Relaxed point defects in Ag2CdGeS4 (Pc)

Each is one defect in a periodic cell, named by the atoms that it adds and removes. Nearby atoms may have rearranged, and its site needn't be the most stable one. Unless it was free, the lattice is the bulk crystal's, which may come from another functional.

One S vacancy (Ag12Cd6Ge6S23, charge +2), relaxed in r2SCAN+rVV10:
47
Lattice="-6.6121 6.8719 -0.0075 -6.6565 0 -7.9907 -6.5677 -6.8719 7.9757" pbc="T T T"
Cd -10.009 2.226 -6.016
Ag -13.247 4.682 -5.869
Ge -13.291 1.205 -4.102
Ag -10.044 -1.09 -3.993
S -5.874 -0.786 -3.972
S -8.956 1.194 -3.956
Ge -6.728 1.26 -4.027
Ag -9.946 5.892 -3.928
Ag -10.258 2.665 -2.517
Ag -16.677 1.982 -2.221
S -12.628 2.222 -2.212
S -6.065 2.4 -2.236
Cd -13.427 -2.224 -2.149
Cd -6.679 4.86 -2.052
Cd -6.629 -2.176 -2.027
S -9.226 -2.349 -1.943
Ag -3.641 2.111 -1.868
S -9.19 4.713 -1.805
Ag -13.242 -5.805 -0.077
Ge -10.209 -1.878 -0.082
S -15.772 0.851 -0.121
Ag -13.252 1.052 -0.05
Ag -6.038 1.162 -0.145
S -12.278 -1.321 -0.042
Ge -16.587 -1.228 -0.033
Ge -3.373 -1.171 0.023
S -2.553 0.894 -0.012
S -5.576 5.644 0.042
S -5.606 -1.283 0.091
S -9.335 -2.309 1.838
S -9.085 4.774 1.837
Cd -10.054 -4.869 1.945
S -15.914 -2.188 1.864
Ag -13.457 -2.262 2.001
S -12.571 -4.629 2.085
Ag -6.879 -2.253 2.054
S -12.584 2.243 2.069
S -5.917 2.272 2.086
Cd -10.187 2.686 2.489
S -12.513 -0.832 3.837
S -8.858 1.033 3.763
S -5.881 -0.882 3.896
Ge -13.299 1.234 3.943
S -8.895 -5.511 4.052
Ag -10.048 -1.179 4.115
S -5.873 -4.609 5.763
S -9.253 -2.359 6.159

One S vacancy (Ag12Cd6Ge6S23, charge -2), relaxed in r2SCAN+rVV10:
47
Lattice="-6.6121 6.8719 -0.0075 -6.6565 0 -7.9907 -6.5677 -6.8719 7.9757" pbc="T T T"
S -12.149 5.639 -7.922
Cd -10.086 2.186 -5.937
Ag -13.338 4.766 -5.802
S -5.868 -0.493 -4.096
Ge -6.732 1.733 -4.104
Ag -9.972 -1.11 -3.996
Ge -13.335 1.262 -3.977
Ag -9.924 6.018 -4.023
S -9.013 1.22 -3.888
Cd -6.723 -1.909 -2.206
S -12.668 2.412 -2.175
Cd -6.567 4.756 -2.052
Cd -13.324 -2.254 -2.006
Ag -10.164 2.341 -1.973
S -5.958 2.308 -1.966
S -9.182 4.708 -1.897
S -9.261 -2.304 -1.844
Ag -16.704 2.076 -1.831
S -9.23 0.83 -0.078
Ag -13.089 1.048 -0.054
Ge -16.472 -1.285 -0.022
Ge -10.03 -1.256 -0.007
S -5.545 -1.321 0.015
Ge -3.303 -1.193 -0.023
S -15.627 0.758 0.042
S -2.468 0.882 0.05
Ag -6.672 0.965 0.043
S -12.263 -1.332 0.124
Ag -13.097 -5.703 0.23
Cd -10.804 -4.604 1.286
Ag -13.241 -3.39 1.82
S -9.325 -2.372 1.785
S -15.673 -2.323 1.819
S -9.196 4.607 1.806
Cd -9.983 2.171 1.939
Ag -6.862 -2.179 2.054
S -12.497 2.304 2.081
S -5.987 2.283 2.152
S -8.934 -5.375 3.707
S -12.642 -0.91 3.741
Ag -10.092 -1.103 3.944
Ge -13.359 1.217 3.861
S -5.888 -0.826 3.989
S -8.915 1.217 4.023
S -5.934 -4.698 5.738
Ag -10.017 -4.874 5.934
S -9.221 -2.326 6.081

One S vacancy (Ag12Cd6Ge6S23, charge +1, atomic moments summing to 0.7 μB), loosely relaxed in r2SCAN+rVV10:
47
Lattice="-6.6121 6.8719 -0.0075 -6.6565 0 -7.9907 -6.5677 -6.8719 7.9757" pbc="T T T"
Cd -10.016 2.215 -6.04
Ag -13.254 4.678 -5.845
Ge -13.278 1.193 -4.076
S -8.956 1.168 -3.985
Ge -6.724 1.238 -4.036
Ag -9.978 -1.167 -3.889
S -5.873 -0.807 -3.933
Ag -9.942 5.88 -3.936
Ag -10.255 2.594 -2.496
Ag -16.717 1.994 -2.214
S -12.635 2.226 -2.191
S -6.07 2.368 -2.225
Cd -13.381 -2.161 -2.114
Cd -6.674 4.841 -2.053
Cd -6.799 -2.195 -2.034
S -9.299 -2.427 -1.85
S -9.192 4.677 -1.822
Ag -13.259 -5.827 -0.096
Ge -10.015 -1.174 -0.085
S -15.77 0.851 -0.133
Ag -13.208 0.907 -0.053
Ag -6.038 1.099 -0.135
S -12.257 -1.4 -0.003
Ge -16.576 -1.224 -0.038
Ge -3.391 -1.208 0.008
S -2.581 0.868 -0.042
S -5.574 5.623 0.049
S -5.617 -1.35 0.067
Cd -10.044 -4.711 1.84
S -9.354 -2.26 1.8
S -9.099 4.767 1.835
S -15.906 -2.206 1.856
Ag -13.433 -2.265 2.037
S -12.585 -4.65 2.075
Ag -6.928 -2.251 2.065
S -12.587 2.243 2.063
S -5.926 2.257 2.087
Cd -10.205 2.699 2.577
S -8.847 1.021 3.8
S -5.833 -0.878 3.883
S -12.502 -0.815 3.864
Ge -13.323 1.244 3.933
S -8.926 -5.521 3.966
Ag -10.003 -1.26 4.034
S -5.918 -4.601 5.763
Ag -10.184 -4.754 6.047
S -9.237 -2.348 6.152

One S vacancy (Ag12Cd6Ge6S23, charge -1, atomic moments summing to 0.7 μB), loosely relaxed in r2SCAN+rVV10:
47
Lattice="-6.6121 6.8719 -0.0075 -6.6565 0 -7.9907 -6.5677 -6.8719 7.9757" pbc="T T T"
S -12.154 5.676 -7.908
Cd -10.105 2.185 -5.989
Ag -13.378 4.758 -5.827
Ge -6.721 1.642 -4.158
S -5.849 -0.514 -4.133
Ag -9.905 5.925 -4.098
Ag -9.945 -1.097 -3.967
Ge -13.345 1.268 -3.998
S -8.973 1.243 -3.943
Cd -6.721 -1.916 -2.209
S -12.658 2.409 -2.194
S -5.982 2.329 -2.085
Cd -13.354 -2.205 -2.031
Ag -10.145 2.333 -2.005
Cd -6.598 4.794 -2.031
S -9.194 4.715 -1.899
S -9.268 -2.322 -1.821
Ag -16.79 2.082 -1.832
S -9.291 0.816 -0.082
Ag -13.119 0.994 -0.086
Ge -16.479 -1.292 -0.02
Ge -10.042 -1.287 0.012
S -5.551 -1.258 -0.01
Ge -3.309 -1.173 -0.028
S -15.673 0.776 0.015
S -2.425 0.884 0.034
Ag -6.731 1.008 -0.035
S -12.288 -1.421 0.16
Ag -12.948 -5.632 0.276
Cd -10.561 -4.701 1.628
S -15.637 -2.345 1.789
S -9.319 -2.344 1.835
S -9.224 4.616 1.801
Ag -13.031 -3.385 1.913
Cd -9.994 2.172 1.943
Ag -6.825 -2.18 2.024
S -12.527 2.284 2.064
S -5.997 2.283 2.117
S -12.688 -0.903 3.744
S -8.98 -5.414 3.771
Ge -13.376 1.225 3.851
Ag -10.143 -1.056 3.971
S -5.867 -0.812 3.976
S -8.926 1.235 4.033
S -6.007 -4.676 5.754
Ag -10.041 -4.85 5.989
S -9.247 -2.305 6.07

One Ag vacancy (Ag11Cd6Ge6S24, charge -1), loosely relaxed in r2SCAN+rVV10:
47
Lattice="-6.6121 6.8719 -0.0075 -6.6565 0 -7.9907 -6.5677 -6.8719 7.9757" pbc="T T T"
Cd -10.05 2.103 -5.942
Ag -13.478 4.661 -5.946
S -5.911 -0.822 -4.057
Ag -9.932 -0.907 -3.976
Ge -6.759 1.241 -4.014
Ge -13.299 1.281 -4.023
Ag -9.949 5.772 -3.9
S -8.95 1.434 -3.784
S -12.378 2.269 -2.272
S -5.938 2.276 -2.198
Cd -6.709 -2.256 -2.091
Cd -13.316 -2.134 -2.086
Cd -6.816 4.677 -2.07
Ag -16.73 2.152 -1.977
S -9.267 -2.287 -1.885
S -9.319 4.455 -1.827
S -9.303 0.896 -0.27
Ag -13.173 1.091 -0.164
Ge -9.97 -1.193 -0.059
Ge -3.377 -1.25 -0.062
S -15.763 0.812 -0.063
Ag -6.787 1.046 -0.052
Ag -13.249 -5.847 -0.039
Ge -16.6 -1.257 -0.04
S -12.21 -1.295 0.02
S -5.614 -1.233 -0.036
S -2.578 0.84 -0.007
S -5.605 5.574 -0.01
S -15.917 -2.275 1.825
S -9.263 -2.248 1.797
Cd -9.968 2.164 1.787
S -9.316 4.649 1.838
Cd -10.027 -4.694 1.893
Ag -6.762 -2.198 2.01
S -12.568 -4.619 2.106
Ag -13.43 -2.203 2.053
S -12.538 2.245 2.066
S -5.947 2.241 2.069
S -12.461 -0.837 3.942
S -5.855 -0.813 3.909
Ge -13.262 1.239 3.917
S -8.883 1.314 3.933
S -8.88 -5.615 3.958
Ag -9.899 -1.028 3.981
S -5.947 -4.595 5.782
Ag -10.043 -4.718 6.016
S -9.199 -2.277 6.105

One Cd vacancy (Ag12Cd5Ge6S24, charge -2), relaxed in r2SCAN+rVV10:
47
Lattice="-6.6121 6.8719 -0.0075 -6.6565 0 -7.9907 -6.5677 -6.8719 7.9757" pbc="T T T"
Cd -10.025 2.191 -6.101
Ag -13.407 4.7 -5.956
Ge -6.679 1.279 -4.109
Ag -9.983 -1.071 -3.988
S -5.892 -0.826 -4.028
Ge -13.317 1.236 -4.022
S -8.932 1.254 -4.017
Ag -9.902 6.037 -4.029
S -5.981 2.239 -2.185
S -12.609 2.266 -2.164
Cd -6.774 -2.153 -2.072
Cd -6.683 4.692 -2.132
Cd -13.358 -2.19 -2.048
Ag -10.117 2.204 -1.995
S -9.299 -2.274 -1.863
S -9.253 4.639 -1.933
Ag -16.689 2.089 -1.787
Ge -16.566 -1.169 -0.054
Ge -3.359 -1.233 -0.06
S -9.19 0.844 -0.071
S -2.555 0.842 -0.095
Ge -9.992 -1.259 0.033
S -5.59 -1.324 0.029
S -12.236 -1.194 -0.01
Ag -6.638 1.004 -0.029
S -5.595 5.57 -0.036
Ag -13.167 -5.781 0.076
Ag -13.437 1.066 0.055
S -15.926 0.888 0.222
S -9.388 -2.431 1.769
S -15.891 -2.258 1.807
S -9.245 4.619 1.789
Cd -9.997 2.151 1.934
Ag -13.368 -2.311 2.021
Ag -6.954 -2.211 2.031
S -12.356 -4.613 2.149
S -12.492 2.301 2.128
S -5.935 2.252 2.115
S -8.884 -5.406 3.682
Ag -9.86 -1.104 3.878
S -12.459 -0.795 3.886
S -5.881 -0.849 3.913
Ge -13.343 1.266 3.946
S -8.885 1.299 4.041
Ag -10.022 -4.82 5.809
S -5.912 -4.615 5.807
S -9.237 -2.294 6.102

One Cd vacancy (Ag12Cd5Ge6S24, charge -1, atomic moments summing to 0.8 μB), relaxed in r2SCAN+rVV10:
47
Lattice="-6.6121 6.8719 -0.0075 -6.6565 0 -7.9907 -6.5677 -6.8719 7.9757" pbc="T T T"
Cd -10.028 2.204 -6.094
Ag -13.394 4.667 -5.974
S -5.902 -0.822 -4.055
Ge -6.695 1.285 -4.099
Ag -9.994 -1.065 -3.972
Ge -13.318 1.224 -4.016
S -8.944 1.258 -4.01
Ag -9.935 5.996 -3.985
S -5.964 2.242 -2.191
S -12.598 2.264 -2.158
Cd -6.757 -2.142 -2.075
Cd -6.675 4.686 -2.123
Cd -13.342 -2.202 -2.041
Ag -10.105 2.226 -1.978
S -9.247 4.643 -1.92
S -9.288 -2.269 -1.85
Ag -16.681 2.118 -1.793
Ge -16.563 -1.164 -0.061
S -9.194 0.855 -0.058
S -2.566 0.865 -0.107
Ge -9.977 -1.253 0.044
S -5.592 -1.311 0.033
S -12.23 -1.187 0.006
Ge -3.361 -1.221 -0.05
Ag -6.646 1.009 -0.044
Ag -13.435 1.066 -0.01
S -5.589 5.59 -0.029
Ag -13.185 -5.794 0.073
S -15.919 0.906 0.215
S -9.385 -2.421 1.796
S -15.88 -2.228 1.815
S -9.241 4.638 1.801
Cd -10.002 2.175 1.947
Ag -13.368 -2.334 1.988
Ag -6.946 -2.231 2.015
S -12.375 -4.618 2.135
S -5.937 2.239 2.119
S -12.512 2.286 2.112
S -8.895 -5.472 3.674
Ag -9.885 -1.099 3.891
S -5.886 -0.865 3.916
S -12.472 -0.822 3.869
Ge -13.337 1.246 3.934
S -8.889 1.283 4.047
Ag -9.988 -4.78 5.793
S -5.913 -4.643 5.811
S -9.23 -2.275 6.096

One Ge vacancy (Ag12Cd6Ge5S24, charge -4), relaxed in r2SCAN+rVV10:
47
Lattice="-6.6121 6.8719 -0.0075 -6.6565 0 -7.9907 -6.5677 -6.8719 7.9757" pbc="T T T"
Cd -10.134 2.102 -5.921
Ag -13.343 4.698 -5.829
S -5.896 -0.688 -4.095
Ag -9.886 -0.775 -3.97
Ge -13.348 1.223 -4.027
S -8.818 1.423 -4.044
Ag -10.101 5.733 -3.918
S -5.988 2.165 -2.373
Cd -6.6 -2.075 -2.297
Ag -10.246 2.107 -2.216
S -12.717 2.254 -2.143
Cd -13.355 -2.17 -2.002
Cd -6.615 4.453 -2.006
S -9.229 -2.236 -1.88
Ag -3.637 2.106 -1.868
Ag -16.683 2.219 -1.931
S -9.204 4.533 -1.823
Ag -6.49 1.126 -0.235
S -9.167 0.867 -0.12
Ag -13.204 -5.642 0.004
S -12.182 -1.269 0.043
S -5.587 -1.331 -0.023
Ge -16.625 -1.234 -0.019
Ge -9.948 -1.209 -0.048
Ge -3.348 -1.242 -0.042
S -15.774 0.837 -0.025
S -2.547 0.827 -0.01
Ag -13.247 1.015 0.036
S -5.614 5.69 -0.01
S -15.884 -2.275 1.78
S -9.23 -2.248 1.801
Cd -9.938 2.224 1.849
Cd -10.216 -4.698 1.933
S -9.251 4.658 1.851
Ag -6.752 -2.171 2.036
S -12.594 -4.682 2.147
Ag -13.374 -2.389 2.076
S -6.056 2.181 2.065
S -12.5 2.273 2.106
S -12.546 -0.851 3.939
Ge -13.303 1.229 3.929
S -8.891 -5.568 3.98
Ag -10.019 -1.093 3.984
S -5.865 -0.853 3.981
S -8.935 1.237 3.974
S -5.904 -4.582 5.751
S -9.22 -2.274 6.118

One Ge vacancy (Ag12Cd6Ge5S24, charge -3, atomic moments summing to 0.7 μB), relaxed in r2SCAN+rVV10:
47
Lattice="-6.6121 6.8719 -0.0075 -6.6565 0 -7.9907 -6.5677 -6.8719 7.9757" pbc="T T T"
Cd -10.127 2.062 -5.898
Ag -13.375 4.687 -5.846
S -5.786 -0.68 -4.197
Ag -9.955 -0.799 -3.96
Ge -13.357 1.257 -4.023
S -8.785 1.352 -4.042
Ag -9.967 5.819 -3.944
S -5.992 2.145 -2.375
Cd -6.659 -1.934 -2.299
Ag -10.225 2.084 -2.237
S -12.704 2.356 -2.181
Cd -13.348 -2.176 -2.022
Cd -6.653 4.433 -2.018
S -9.236 -2.232 -1.88
Ag -16.663 2.207 -1.916
Ag -3.665 2.135 -1.803
S -9.244 4.539 -1.842
Ag -6.509 1.137 -0.22
S -9.18 0.86 -0.117
Ag -13.174 -5.71 -0.011
S -5.6 -1.309 -0.027
Ge -16.614 -1.244 -0.012
Ge -9.956 -1.216 -0.033
Ge -3.358 -1.234 -0.044
S -15.772 0.83 0.007
S -2.537 0.826 -0.006
Ag -13.225 1.042 -0.046
S -5.606 5.65 -0.022
S -12.201 -1.279 0.054
S -15.897 -2.295 1.81
S -9.258 -2.276 1.811
S -9.267 4.656 1.848
Cd -9.948 2.217 1.855
Cd -10.203 -4.732 1.98
Ag -6.765 -2.201 2.025
S -12.622 -4.709 2.141
Ag -13.385 -2.379 2.059
S -6.045 2.213 2.071
S -12.51 2.254 2.098
Ge -13.284 1.222 3.934
S -8.876 -5.52 4.032
Ag -9.997 -1.096 4
S -12.539 -0.868 3.951
S -5.896 -0.833 3.968
S -8.939 1.243 3.979
S -5.89 -4.593 5.769
S -9.214 -2.283 6.134

One interstitial S atom (Ag12Cd6Ge6S25, charge -2), loosely relaxed in r2SCAN+rVV10:
49
Lattice="-6.6121 6.8719 -0.0075 -6.6565 0 -7.9907 -6.5677 -6.8719 7.9757" pbc="T T T"
S -12.354 5.663 -7.845
Cd -10.101 2.166 -6.227
Ag -13.553 4.673 -5.884
Ag -10.011 -0.914 -4.051
Ge -13.333 1.289 -4.069
S -8.907 1.354 -4.106
S -5.967 -0.8 -4.021
Ge -6.677 1.322 -4.025
Ag -10.24 5.073 -3.71
Cd -13.449 -2.284 -2.152
Ag -10.278 2.293 -2.236
S -5.924 2.315 -2.169
S -12.711 2.382 -2.211
Cd -6.493 4.854 -2.135
S -9.39 -2.253 -2.026
Cd -6.885 -2.049 -2.016
Ag -16.668 2.101 -1.958
S -9.036 4.422 -1.63
S -9.271 0.928 -0.291
Ge -10.145 -1.141 -0.226
S -2.621 0.845 -0.187
S -12.37 -1.206 -0.136
Ag -6.73 1.012 -0.089
S -5.596 -1.276 0.019
Ge -3.357 -1.251 -0.01
Ag -13.389 1.109 -0.036
Ag -13.308 -5.735 0.081
Ge -16.686 -1.128 0.187
S -15.915 0.966 0.161
S -9.364 -2.118 1.542
Cd -9.994 2.089 1.842
S -15.905 -2.318 1.925
S -9.357 4.617 1.877
Ag -6.825 -2.219 2.034
S -5.987 2.292 2.049
Ag -13.386 -2.064 2.07
S -12.477 2.191 2.051
S -12.472 -4.515 2.152
Cd -9.901 -4.661 2.332
S -12.354 -0.696 3.889
S -5.845 -0.737 3.93
S -15.517 0.36 3.902
S -8.893 1.249 3.947
S -8.214 -3.452 3.959
Ag -9.877 -1.154 4.01
Ge -13.507 1.424 3.973
Ag -10.015 -4.845 5.549
S -5.866 -4.709 5.892
S -9.343 -2.188 6.404

One interstitial S atom (Ag12Cd6Ge6S25, charge -1, atomic moments summing to 0.8 μB), loosely relaxed in r2SCAN+rVV10:
49
Lattice="-6.6121 6.8719 -0.0075 -6.6565 0 -7.9907 -6.5677 -6.8719 7.9757" pbc="T T T"
Cd -10.106 2.168 -6.17
Ag -13.554 4.671 -5.88
Ge -13.352 1.276 -4.076
S -8.896 1.343 -4.084
Ag -10.013 -0.924 -4.015
S -5.967 -0.819 -4.009
Ge -6.666 1.301 -4.015
Ag -10.193 5.153 -3.779
Ag -10.279 2.261 -2.23
S -5.896 2.316 -2.177
S -12.707 2.353 -2.22
Cd -13.384 -2.292 -2.143
Cd -6.598 4.806 -2.106
S -9.384 -2.267 -1.998
Cd -6.877 -2.081 -2.015
Ag -16.678 2.1 -1.936
S -9.127 4.439 -1.642
S -9.259 0.93 -0.281
Ge -10.117 -1.133 -0.214
S -2.67 0.856 -0.162
S -12.339 -1.223 -0.114
Ag -13.353 1.085 -0.078
Ag -6.719 1.056 -0.099
S -5.645 -1.263 0.043
Ge -3.396 -1.24 0.016
Ag -13.356 -5.804 0.073
S -15.883 0.93 0.14
S -5.686 5.618 0.126
Ge -16.687 -1.151 0.155
S -9.363 -2.107 1.581
Cd -9.972 2.124 1.823
S -15.879 -2.299 1.896
S -2.752 -2.239 1.897
Ag -6.791 -2.314 2.036
Ag -13.356 -2.146 2.039
S -12.479 2.143 2.041
S -12.48 -4.569 2.131
S -5.99 2.292 2.059
Cd -9.918 -4.668 2.248
S -8.14 -3.462 3.855
S -5.863 -0.765 3.909
S -12.444 -0.75 3.896
S -8.912 1.285 3.947
Ag -9.939 -1.062 3.967
Ge -13.461 1.362 3.987
S -8.988 -6.35 4.081
Ag -9.89 -4.55 5.613
S -5.88 -4.733 5.908
S -9.298 -2.123 6.312

One interstitial Ag atom (Ag13Cd6Ge6S24, charge +1), relaxed in r2SCAN+rVV10:
49
Lattice="-6.6121 6.8719 -0.0075 -6.6565 0 -7.9907 -6.5677 -6.8719 7.9757" pbc="T T T"
Ag -6.912 0.553 -7.22
Cd -10.046 2.138 -5.983
Ag -13.516 4.751 -5.905
S -5.846 -0.793 -4.058
Ge -13.294 1.323 -4.091
Ag -9.927 -1.056 -3.887
S -8.882 1.287 -3.919
Ge -6.657 1.275 -3.926
Ag -9.933 5.805 -3.908
Ag -10.198 -4.021 -2.793
S -12.599 2.302 -2.213
Cd -13.379 -1.838 -2.087
S -5.93 2.309 -2.1
Cd -6.81 4.694 -2.138
Cd -6.572 -2.111 -2.044
Ag -10.147 2.136 -1.919
S -9.3 4.57 -1.794
S -9.094 -2.138 -1.748
Ag -18.114 0.869 -1.23
Ag -13.269 0.943 -0.198
S -15.828 0.787 -0.116
Ge -3.394 -1.239 0.048
S -2.568 0.829 -0.001
S -9.154 0.885 0.003
Ag -6.623 1.103 0.04
S -5.529 5.457 -0.024
Ge -16.49 -1.336 0.08
S -12.181 -1.337 0.053
Ge -9.958 -1.178 0.063
S -5.604 -1.218 0.082
Cd -9.977 -4.664 1.859
S -15.815 -2.307 1.941
S -9.292 -2.221 1.916
S -12.634 2.234 1.896
Cd -10.094 2.181 1.923
S -9.317 4.614 1.901
Ag -6.807 -2.217 2.082
S -5.912 2.387 2.096
S -12.51 -4.559 2.207
Ag -13.334 -2.154 2.15
Ge -13.315 1.317 3.794
S -8.907 -5.61 3.929
S -5.802 -0.733 3.853
S -8.868 1.195 3.935
S -12.42 -0.717 3.989
Ag -9.9 -1.119 4.169
S -5.977 -4.297 5.502
Ag -10.026 -4.772 5.998
S -9.157 -2.367 6.218

One interstitial Cd atom (Ag12Cd7Ge6S24, charge +2), loosely relaxed in r2SCAN+rVV10:
49
Lattice="-6.6121 6.8719 -0.0075 -6.6565 0 -7.9907 -6.5677 -6.8719 7.9757" pbc="T T T"
Cd -10.007 2.325 -5.997
Ag -13.554 4.767 -5.921
Ag -10.106 -1.07 -4.049
S -5.882 -0.875 -4.037
S -8.971 1.191 -3.992
Ge -6.738 1.179 -4.049
Ag -9.948 5.834 -3.951
Ge -13.449 1.255 -3.905
Cd -6.962 -2.249 -2.259
S -5.981 2.197 -2.217
S -12.695 2.232 -2.066
Cd -6.715 4.625 -2.101
Ag -10.224 2.086 -2.005
S -9.438 -2.352 -1.921
Cd -13.447 -2.34 -1.89
Ag -16.863 2.092 -1.905
S -9.246 4.46 -1.944
Ag -6.78 0.618 -0.458
S -5.61 -1.638 -0.095
Ge -3.313 -1.426 -0.094
Ge -10.058 -1.297 -0.064
S -15.839 0.779 -0.062
S -9.227 0.759 -0.085
Ag -13.357 -6.026 0.027
Ge -16.657 -1.283 -0.05
S -2.68 0.707 0.025
S -5.647 5.45 0.018
S -12.264 -1.305 0.06
Ag -13.328 0.98 0.06
Ag -5.055 0.074 1.72
S -9.348 -2.33 1.82
S -15.883 -2.19 1.838
S -9.332 4.505 1.829
Cd -10.119 -4.821 1.909
Cd -9.975 2.052 1.924
S -12.634 -4.685 2.065
Cd -6.869 -2.37 2.078
Ag -13.409 -2.287 2.085
S -12.538 2.164 2.175
S -6.037 2.29 2.249
S -12.478 -0.884 3.917
S -8.93 -5.575 3.997
Ag -9.952 -1.124 4.036
Ge -13.336 1.149 4.026
S -6.028 -0.904 4.057
S -8.996 1.225 4.068
S -6.038 -4.733 5.899
Ag -10.09 -4.814 6.085
S -9.301 -2.377 6.131

One interstitial Ge atom (Ag12Cd6Ge7S24, charge +2), loosely relaxed in r2SCAN+rVV10:
49
Lattice="-6.6121 6.8719 -0.0075 -6.6565 0 -7.9907 -6.5677 -6.8719 7.9757" pbc="T T T"
S -12.243 5.579 -7.861
Cd -10.092 2.208 -6.044
Ag -13.543 4.67 -5.864
Ge -13.32 1.259 -4.06
Ag -9.996 -1.045 -3.991
S -5.878 -0.854 -4.024
Ge -6.758 1.152 -4.039
S -8.944 1.277 -3.993
Ag -9.959 5.829 -4.009
S -12.6 2.282 -2.214
S -5.977 2.357 -2.242
Cd -6.773 -2.185 -2.056
Cd -13.317 -2.106 -2.095
Ag -16.806 2.191 -2.021
Ag -10.145 2.167 -1.969
S -9.295 -2.3 -1.904
S -9.335 4.602 -1.875
Cd -6.87 4.864 -1.885
S -15.692 0.703 -0.306
Ag -13.226 -5.867 -0.072
Ge -10.001 -1.238 -0.087
S -9.169 0.821 -0.097
Ag -13.139 1.031 -0.092
Ge -16.595 -1.307 -0.039
S -12.219 -1.32 0.033
S -5.635 -1.235 -0.014
Ge -3.419 -1.245 -0.007
S -2.536 0.808 0.038
Ag -6.664 1.048 0.05
Cd -9.759 -4.761 1.568
S -15.83 -2.255 1.823
S -9.257 -2.259 1.777
Cd -10.029 2.171 1.847
S -9.332 4.61 1.831
Ag -6.759 -2.205 2.025
S -12.422 -4.662 2.144
Ag -13.339 -2.271 2.094
S -12.577 2.253 2.065
S -5.946 2.315 2.107
S -8.922 -5.559 3.869
S -5.873 -0.813 3.9
Ge -13.279 1.298 3.928
S -8.893 1.346 3.945
Ge -11.041 -3.363 4.005
Ag -9.849 -0.931 4.023
S -12.519 -0.832 4.002
S -5.995 -4.573 5.799
Ag -9.992 -4.885 6.074
S -9.218 -2.379 6.115

One interstitial Ge atom (Ag12Cd6Ge7S24, charge +1, atomic moments summing to 0.6 μB), loosely relaxed in r2SCAN+rVV10:
49
Lattice="-6.6121 6.8719 -0.0075 -6.6565 0 -7.9907 -6.5677 -6.8719 7.9757" pbc="T T T"
Cd -10.052 2.213 -6.059
Ag -13.515 4.65 -5.9
Ge -13.315 1.28 -4.059
Ag -10.019 -1.061 -3.994
S -5.88 -0.897 -4.033
Ge -6.753 1.122 -4.046
S -8.952 1.251 -4
Ag -9.954 5.839 -4.01
S -6.013 2.23 -2.199
S -12.592 2.291 -2.211
Cd -6.783 -2.181 -2.052
Cd -13.313 -2.115 -2.056
Ag -16.793 2.187 -1.994
Ag -10.133 2.188 -1.985
S -9.301 -2.28 -1.895
S -9.309 4.604 -1.874
Cd -6.822 4.739 -1.9
Ag -13.265 -5.877 -0.17
S -15.724 0.756 -0.22
Ge -10.007 -1.21 -0.077
S -9.176 0.852 -0.086
Ag -13.177 1.087 -0.055
Ge -16.586 -1.282 -0.049
S -5.626 -1.275 -0.004
S -12.224 -1.25 0.047
Ge -3.409 -1.235 -0.018
S -2.564 0.826 -0.009
Ag -6.676 0.99 0.072
S -5.581 5.589 0.103
Cd -9.852 -4.805 1.74
S -9.302 -2.263 1.776
S -15.822 -2.246 1.812
Cd -10.071 2.209 1.843
S -9.304 4.634 1.822
S -12.584 2.354 2.036
S -12.514 -4.746 2.075
Ag -13.323 -2.301 2.08
Ag -6.827 -2.133 2.05
S -5.918 2.294 2.093
S -8.863 -5.614 3.919
S -5.888 -0.8 3.927
Ge -13.206 1.242 3.9
S -8.884 1.408 3.939
Ge -11.162 -3.242 3.966
S -12.387 -0.983 4.021
Ag -9.699 -0.919 4.001
S -5.967 -4.537 5.796
Ag -10.024 -4.843 6.015
S -9.211 -2.352 6.112

S in place of one Ag atom (Ag11Cd6Ge6S25, charge +1), loosely relaxed in r2SCAN+rVV10:
48
Lattice="-6.6121 6.8719 -0.0075 -6.6565 0 -7.9907 -6.5677 -6.8719 7.9757" pbc="T T T"
Cd -9.939 2.033 -6.12
Ag -13.436 4.67 -6.001
Ag -9.927 5.778 -4.191
S -5.868 -0.834 -4.123
Ge -6.711 1.23 -4.147
Ge -13.183 1.283 -4.139
Ag -9.833 -0.99 -4.048
S -12.375 -0.765 -4.019
S -8.891 1.347 -3.949
S -5.959 2.195 -2.251
Cd -6.71 4.569 -2.179
Cd -13.334 -2.151 -2.113
S -12.653 2.517 -2.15
Cd -6.831 -1.779 -2.021
Ag -16.742 2.187 -1.951
S -9.557 4.465 -1.985
S -9.274 -2.271 -1.878
S -10.66 2.626 -1.577
S -2.543 0.715 -0.181
Ge -16.613 -1.293 -0.112
S -15.814 0.793 -0.081
Ag -6.612 1.04 -0.088
S -5.625 5.533 -0.083
Ag -13.204 -5.866 -0.044
S -12.181 -1.285 -0.04
Ge -9.957 -1.26 -0.007
Ge -3.476 -1.28 0.004
S -9.112 0.774 0.038
S -5.678 -1.309 0.149
Ag -13.353 0.885 0.263
S -15.863 -2.356 1.701
S -9.259 4.57 1.783
Cd -9.996 -4.751 1.929
S -9.292 -2.307 1.854
S -12.527 -4.587 2.03
Ag -13.395 -2.169 1.992
Cd -9.986 2.112 1.976
S -5.832 2.292 2.021
Ag -6.841 -2.197 2.238
S -12.517 2.293 2.158
S -12.452 -0.844 3.913
S -8.873 -5.678 4
Ag -9.89 -0.947 3.955
Ge -13.258 1.229 3.972
S -8.735 1.345 4.062
S -5.939 -4.596 5.815
Ag -10.063 -4.66 5.986
S -9.206 -2.273 6.027
